Relaxed structures from a DFT study of interstitial H in amorphous In-Ga-Zn oxide (In:Ga:Zn = 1:2:1)

They can include metastable forms and reference structures, such as a clean host or a free molecule. Learned potentials proposed many of the starting structures, and made any amorphous part.

A periodic cell (Ga36HIn18O99Zn18, charge -1), relaxed in HSE06:
172
Lattice="12.8074 0 0 0 12.8074 0 0 0 12.8074" pbc="T T T"
Ga 12.521 8.472 0.087
O 10.102 0.097 0.188
O 4.089 8.46 0.225
O 8.559 2.549 0.386
Ga 1.34 5.641 0.381
O 11.486 10.022 0.406
Zn 5.886 9.437 0.458
In 4.709 6.185 0.644
Ga 8.369 12.21 0.557
O 6.905 6.616 0.697
O 8.552 10.355 0.747
O 5.561 11.384 0.708
O 2.639 1.879 0.764
O 0.389 12.606 0.755
Ga 11.099 5.628 0.866
O 11.187 7.491 1.112
O 5.636 1.634 1.195
O 1.108 9.199 1.342
Zn 11.821 1.24 1.421
O 2.732 6.201 1.437
O 12.772 5.239 1.545
Ga 1.988 0.406 1.611
In 4.193 3.05 1.61
O 9.579 5.04 1.696
Ga 9.199 3.232 1.961
In 12.482 10.818 2.017
O 5.278 4.765 2.083
Zn 8.126 6.296 2.066
O 6.513 9.035 2.248
O 7.843 12.791 2.183
Ga 8.216 9.598 2.41
In 2.514 7.98 2.528
In 5.704 12.61 2.471
O 10.731 2.448 2.596
O 3.433 12.603 2.612
O 11.249 12.437 2.777
O 0.743 1.257 2.882
Ga 10.89 7.845 2.921
O 9.024 7.95 2.925
O 7.943 3.051 3.256
Zn 0.377 5.696 3.425
O 11.473 9.49 3.44
Zn 9.394 12.616 3.357
O 3.252 2.848 3.47
O 4.512 7.207 3.518
O 3.214 9.716 3.535
Ga 5.54 5.599 3.662
O 0.923 11.497 3.651
O 8.938 10.638 3.796
Ga 1.482 2.625 3.886
O 7.372 5.862 3.892
In 5.239 9.131 3.936
Ga 2.756 11.482 3.896
O 11.481 6.498 3.956
Ga 12.479 0.032 4.125
O 0.214 3.896 4.087
O 6.082 11.067 4.082
O 5.773 1.111 4.187
Ga 11.366 3.076 4.213
O 1.712 6.906 4.168
Ga 7.436 1.787 4.51
Zn 8.324 4.337 4.713
Zn 8.286 7.322 4.826
O 8.876 0.732 4.991
O 10.208 4.287 4.963
H 1.898 9.379 5.031
Ga 10.658 10.118 4.992
O 11.868 1.506 5.11
In 4.015 1.757 5.148
O 4.673 4.947 5.115
Zn 3.323 6.351 5.071
O 6.959 8.661 5.237
Ga 7.685 10.446 5.19
O 3.588 12.347 5.359
O 1.869 1.917 5.532
O 11.475 11.727 5.523
Ga 11.112 5.779 5.743
O 7.203 3.13 5.85
Zn 5.215 11.475 5.878
O 1.625 9.304 5.957
O 9.677 6.979 6.124
O 4.62 9.527 6.153
O 9.224 9.801 6.16
O 11.745 9.229 6.33
In 0.32 7.499 6.371
In 10.47 0.685 6.519
O 7.005 11.495 6.523
O 1.103 12.068 6.529
O 3.888 7.094 6.839
Ga 12.746 10.712 6.78
Ga 0.897 1.1 6.861
O 4.549 2.628 6.922
In 5.656 4.392 6.9
O 11.78 4.554 7.044
O 6.836 6.136 6.992
In 5.985 8.05 7.088
Ga 3.087 8.848 7.126
Zn 2.935 12.076 7.223
Ga 9.635 8.414 7.305
O 9.613 2.28 7.629
Zn 7.672 2.401 7.587
O 12.192 1.126 7.829
O 2.35 1.247 8.021
O 1.888 4.738 8.024
Ga 7.845 12.002 8.014
O 9.632 12.249 8.011
Zn 3.05 3.168 8.055
O 1.763 7.73 8.079
O 2.972 10.335 8.241
Zn 10.391 3.878 8.276
O 7.922 8.075 8.301
O 4.717 12.248 8.279
Ga 0.115 4.813 8.436
Ga 3.073 6.193 8.352
Ga 7.928 5.982 8.496
O 7.276 4.037 8.584
O 4.514 4.966 8.612
O 0.045 10.317 8.647
O 9.723 5.668 8.726
O 7.412 0.856 8.794
O 5.091 8.775 8.84
O 10.34 8.713 8.957
Ga 4.962 10.613 9.107
Zn 9.438 1.124 9.236
O 12.495 6.281 9.423
O 7.033 10.988 9.403
Ga 1.685 10.521 9.548
In 3.595 0.732 9.588
O 12.121 3.514 9.633
Zn 12.447 1.474 9.682
Ga 11.508 9.894 9.901
O 3.469 2.797 10.066
In 8.171 9.306 10.053
O 3.069 6.683 10.164
O 2.163 12.138 10.182
In 10.617 6.822 10.261
In 1.121 7.473 10.257
Zn 6.615 0.014 10.366
Ga 7.773 3.889 10.38
O 7.705 5.76 10.421
O 9.232 2.847 10.493
O 10.745 0.769 10.598
In 4.714 4.473 10.651
In 4.444 8.209 10.838
O 9.911 10.585 10.805
O 1.971 9.289 10.861
O 4.522 10.431 10.892
O 11.959 8.462 11.012
O 12.497 11.38 11.048
O 4.897 0.421 11.159
O 0.885 1.391 11.164
O 6.38 3.232 11.38
O 9.085 7.846 11.441
O 6.61 8.713 11.445
Ga 12.057 3.917 11.451
O 5.339 6.328 11.451
Ga 10.878 11.996 11.589
Ga 1.111 12.428 11.738
In 2.281 2.798 11.788
O 11.017 5.398 11.846
Ga 7.253 6.963 11.758
O 0.999 4.392 11.868
O 7.596 0.382 11.987
Ga 9.885 1.892 11.984
Ga 4.386 11.788 12.175
O 0.903 7.175 12.337
Zn 9.835 9.282 12.533
O 3.787 4.209 12.575
Ga 6.832 1.973 12.698
O 11.422 2.661 12.659
Zn 2.482 9.667 12.74
O 2.629 11.697 12.799

A periodic cell (Ga36In18O99Zn18), relaxed in r2SCAN:
171
Lattice="12.8074 0 0 0 12.8074 0 0 0 12.8074" pbc="T T T"
O 10.089 0.143 0.141
Ga 12.513 8.364 0.227
O 8.545 2.604 0.324
Ga 1.389 5.494 0.409
O 3.998 8.457 0.354
Zn 5.851 9.43 0.507
Ga 8.352 12.242 0.54
O 11.364 9.798 0.601
In 4.723 6.06 0.651
O 6.908 6.434 0.658
O 8.521 10.394 0.744
O 5.537 11.369 0.674
O 0.344 12.563 0.744
O 2.583 1.862 0.792
Ga 11.156 5.452 0.91
O 5.607 1.599 1.165
Zn 11.796 1.187 1.348
O 1.109 9.212 1.339
O 11.46 7.241 1.371
O 2.746 6.051 1.521
Ga 1.965 0.346 1.618
In 4.144 2.988 1.646
O 0.032 4.955 1.567
O 9.609 5.005 1.784
Ga 9.163 3.193 1.938
In 12.469 10.778 2.018
O 5.315 4.646 2.096
Zn 8.152 6.346 2.067
O 7.833 0.015 2.176
O 6.605 8.914 2.216
In 2.673 7.996 2.326
Ga 8.297 9.544 2.39
In 5.671 12.578 2.44
O 10.71 2.387 2.521
O 3.416 12.577 2.639
O 9.13 7.904 2.849
O 11.22 12.362 2.796
O 0.689 1.263 2.853
Ga 10.948 7.79 3.04
O 7.897 2.928 3.214
Zn 0.496 5.578 3.349
O 3.381 9.71 3.291
Zn 9.375 12.58 3.33
O 3.226 2.829 3.532
O 4.55 7.147 3.484
O 11.67 9.372 3.601
O 0.938 11.522 3.578
Ga 5.533 5.516 3.653
O 9.04 10.573 3.796
Ga 1.458 2.559 3.922
O 7.367 5.815 3.868
In 5.312 9.088 3.894
Ga 2.74 11.332 3.88
O 6.215 11.023 4.016
Ga 12.488 0.023 4.091
Ga 11.36 3.015 4.122
O 1.737 6.929 4.093
O 5.737 0.992 4.241
O 0.207 3.867 4.172
O 11.809 6.648 4.348
Ga 7.408 1.681 4.504
Zn 8.246 4.231 4.625
O 10.153 4.254 4.799
O 8.835 0.619 5.009
O 11.784 1.467 5.044
Zn 3.386 6.401 5.04
Ga 10.692 10.137 5.008
O 4.643 4.914 5.123
In 3.975 1.679 5.186
Zn 8.005 7.012 5.244
Ga 7.754 10.406 5.199
O 6.988 8.642 5.259
O 3.553 12.249 5.331
O 1.828 1.728 5.528
In 0.446 7.906 5.514
O 11.653 11.648 5.587
Ga 10.907 5.653 5.72
Zn 5.279 11.536 5.705
O 7.148 3.084 5.801
O 1.537 9.711 5.793
O 4.559 9.573 6.029
O 9.69 6.964 6.16
O 9.28 9.87 6.22
O 11.691 9.059 6.37
In 10.471 0.654 6.505
O 6.966 11.386 6.556
O 4.033 7.16 6.779
Ga 2.932 8.844 6.803
Ga 0.1 10.588 6.794
In 5.634 4.371 6.906
O 6.897 6.16 6.864
Ga 0.913 1.083 6.982
O 4.49 2.572 6.975
O 11.789 4.754 7.004
O 1.171 12.071 7.014
In 5.956 8.141 7.098
Zn 3.008 11.675 7.12
O 1.616 7.457 7.228
Ga 9.838 8.469 7.296
O 9.611 2.344 7.548
Zn 7.676 2.432 7.545
O 12.101 1.204 7.784
O 1.86 4.775 7.944
Ga 7.823 12.026 7.998
O 9.61 12.272 8.02
Zn 3.046 3.269 8.116
Ga 2.999 6.254 8.121
O 4.578 12.199 8.226
Zn 10.423 3.862 8.344
O 7.998 8.061 8.258
O 3.03 10.012 8.275
O 1.97 1.65 8.364
Ga 0.131 4.924 8.411
O 7.232 4.076 8.524
Ga 7.941 6.053 8.452
O 4.453 5.019 8.561
O 7.386 0.903 8.743
O 0.086 10.112 8.686
O 9.706 5.623 8.778
O 10.386 8.682 9.02
O 5.405 8.826 8.955
Ga 5.019 10.626 9.118
Zn 9.454 1.182 9.168
O 12.491 6.363 9.416
O 7.003 11.078 9.436
In 3.476 0.737 9.47
Ga 1.729 10.441 9.521
Zn 12.603 1.532 9.588
O 12.126 3.58 9.558
O 2.959 6.995 9.816
In 8.053 9.296 10.02
Ga 11.542 9.854 9.982
O 3.557 2.809 10.09
O 2.085 12.098 10.124
Zn 6.577 0.138 10.337
Ga 7.764 3.938 10.322
In 10.581 6.829 10.292
O 9.25 2.928 10.418
O 7.572 5.808 10.36
In 1.046 7.463 10.427
O 10.756 0.857 10.533
In 4.748 4.468 10.61
In 4.387 8.26 10.818
O 9.863 10.582 10.799
O 1.921 9.294 10.943
O 4.448 10.435 10.877
O 4.818 0.424 11.061
O 12.406 11.327 11.101
O 0.844 1.376 11.194
O 11.931 8.414 11.153
O 6.396 3.248 11.345
Ga 12.089 3.925 11.398
O 5.184 6.369 11.428
O 9.022 7.846 11.45
O 6.548 8.722 11.531
Ga 10.785 12.076 11.465
Ga 1.058 12.397 11.709
In 2.321 2.739 11.768
O 1.05 4.383 11.77
Ga 7.216 6.975 11.764
Ga 9.883 1.961 11.926
O 11.066 5.41 11.871
O 7.563 0.413 11.968
Ga 4.374 11.82 12.14
O 0.957 7.093 12.466
Zn 9.77 9.341 12.475
O 11.414 2.719 12.632
O 3.794 4.182 12.582
Ga 6.815 2.006 12.692
Zn 2.46 9.754 12.768
O 2.611 11.754 12.783
